Relaxed structures: Fm-3m KBr(100) on P42/mnm MnF2(100)

3 cells of KBr(100) on 4 of MnF2(100), with [001] along [001]; the film is strained by +0.5% and −1.5% in the plane and +0.4% along its normal. The learned potential PET-MAD placed the film on the substrate, for up to three pairs of terminations. DFT then relaxed up to 6 Å on each side of the interface, with the rest of the substrate held and the rest of the film rigid, and the same atoms of each slab alone.

The interface (18 Br, 64 F, 18 K and 32 Mn atoms), relaxed in r2SCAN+rVV10:
132
Lattice="-6.5793 0 0 -3.2897 -9.6708 0 0 0 51.2" pbc="T T F"
F -6.579 -8.201 6.789
F -3.29 -8.201 6.789
F -6.579 -3.366 6.789
F -3.29 -3.366 6.789
Mn -8.224 -7.253 7.737
Mn -4.934 -7.253 7.737
Mn -4.934 -2.418 7.737
Mn -1.645 -2.418 7.737
F -6.579 -6.305 8.685
F -3.29 -6.305 8.685
F -6.579 -1.47 8.685
F -3.29 -1.47 8.685
F -8.224 -8.723 9.207
F -4.934 -8.723 9.207
F -4.934 -3.887 9.207
F -1.645 -3.887 9.207
Mn -6.579 -4.835 10.155
Mn -3.29 -4.835 10.155
Mn -3.29 0 10.155
Mn 0 0 10.155
F -8.224 -5.784 11.103
F -4.934 -5.784 11.103
F -4.934 -0.948 11.103
F -1.645 -0.948 11.103
F -6.579 -8.201 11.625
F -3.29 -8.201 11.625
F -6.579 -3.366 11.625
F -3.29 -3.366 11.625
Mn -8.224 -7.253 12.573
Mn -4.934 -7.253 12.573
Mn -4.934 -2.418 12.573
Mn -1.645 -2.418 12.573
F -6.579 -6.305 13.521
F -3.29 -6.305 13.521
F -6.579 -1.47 13.521
F -3.29 -1.47 13.521
F -8.224 -8.723 14.043
F -4.934 -8.723 14.043
F -4.934 -3.887 14.043
F -1.645 -3.887 14.043
Mn -6.579 -4.835 14.991
Mn -3.29 -4.835 14.991
Mn -3.29 0 14.991
Mn 0 0 14.991
F -8.224 -5.784 15.939
F -4.934 -5.784 15.939
F -4.934 -0.948 15.939
F -1.645 -0.948 15.939
F -6.579 -8.201 16.46
F -3.29 -8.201 16.46
F -6.579 -3.366 16.46
F -3.29 -3.366 16.46
Mn -8.224 -7.253 17.408
Mn -4.934 -7.253 17.408
Mn -4.934 -2.418 17.408
Mn -1.645 -2.418 17.408
F -6.579 -6.305 18.356
F -3.29 -6.305 18.356
F -6.579 -1.47 18.356
F -3.29 -1.47 18.356
F -8.224 -8.723 18.878
F -4.934 -8.723 18.878
F -4.934 -3.887 18.878
F -1.645 -3.887 18.878
Mn -6.579 -4.835 19.826
Mn -3.29 -4.835 19.826
Mn -3.29 0 19.826
Mn 0 0 19.826
F -4.942 -0.97 20.746
F -1.638 -0.97 20.746
F -8.232 -5.814 20.768
F -4.926 -5.813 20.769
F -3.289 -8.226 21.326
F -3.291 -3.366 21.285
F -6.579 -8.249 21.352
F -6.58 -3.435 21.378
Mn -8.245 -7.274 22.272
Mn -4.913 -7.273 22.272
Mn -4.893 -2.403 22.255
Mn -1.688 -2.403 22.255
F -6.579 -6.272 23.083
F -6.58 -1.471 23.11
F -3.29 -1.317 23.118
F -3.289 -6.264 23.237
F -4.84 -3.776 23.814
F -1.743 -3.778 23.812
F -8.302 -8.633 23.861
F -4.855 -8.632 23.86
Mn -6.58 -4.758 24.438
Mn -6.579 -0.219 24.693
Mn -6.578 -9.56 24.756
Mn -3.291 -4.981 24.896
F -4.891 -0.952 25.505
F -1.687 -0.953 25.506
F -8.056 -5.605 25.55
F -5.104 -5.605 25.55
Br -6.58 -8.33 27.286
K -3.289 -1.842 27.737
K -6.58 -5.148 27.884
K -3.29 -8.313 27.955
Br -3.29 -5.021 28.027
Br -6.579 -1.917 28.134
K -6.574 -8.368 31.201
Br -3.284 -8.323 31.185
Br -6.575 -5.185 31.219
K -3.285 -5.072 31.244
Br -3.284 -1.862 31.206
K -6.573 -1.932 31.262
Br -6.573 -8.348 34.495
K -3.283 -8.348 34.495
K -6.573 -5.125 34.495
Br -3.283 -5.125 34.495
Br -6.573 -1.901 34.495
K -3.283 -1.901 34.495
K -6.573 -8.348 37.78
Br -3.283 -8.348 37.78
Br -6.573 -5.125 37.78
K -3.283 -5.125 37.78
K -6.573 -1.901 37.78
Br -3.283 -1.901 37.78
Br -6.577 -8.349 41.059
K -3.271 -8.341 41.068
K -6.56 -5.117 41.068
Br -3.287 -5.125 41.059
Br -6.577 -1.902 41.059
K -3.271 -1.893 41.068
Br -3.281 -8.35 44.347
K -6.571 -8.349 44.332
Br -6.571 -5.126 44.347
K -3.281 -5.125 44.332
K -6.571 -1.901 44.332
Br -3.281 -1.903 44.347

The strained slab of Fm-3m KBr(100) alone (18 Br and 18 K atoms), relaxed in r2SCAN+rVV10:
36
Lattice="-6.5793 0 0 -3.2897 -9.6708 0 0 0 30.24" pbc="T T F"
Br -6.564 -8.339 6.906
K -3.274 -8.344 6.944
Br -3.274 -5.116 6.929
Br -6.564 -1.897 6.919
K -3.274 -1.891 6.946
K -6.564 -5.119 6.97
K -6.563 -8.346 10.189
Br -3.275 -8.343 10.211
Br -6.565 -5.116 10.22
K -3.274 -5.118 10.205
K -6.563 -1.897 10.199
Br -3.275 -1.898 10.207
Br -6.569 -8.343 13.482
K -3.279 -8.343 13.482
K -6.568 -5.12 13.482
Br -3.279 -5.12 13.482
Br -6.569 -1.896 13.482
K -3.279 -1.896 13.482
K -6.569 -8.343 16.766
Br -3.279 -8.343 16.766
Br -6.568 -5.12 16.766
K -3.279 -5.12 16.766
K -6.569 -1.896 16.766
Br -3.279 -1.896 16.766
Br -6.573 -8.344 20.045
Br -3.283 -5.12 20.045
Br -6.573 -1.897 20.045
K -3.267 -8.335 20.055
K -6.556 -5.112 20.055
K -3.267 -1.888 20.055
K -6.566 -8.344 23.318
Br -3.277 -8.345 23.334
Br -6.567 -5.121 23.334
K -3.277 -5.12 23.318
K -6.566 -1.896 23.318
Br -3.277 -1.898 23.334
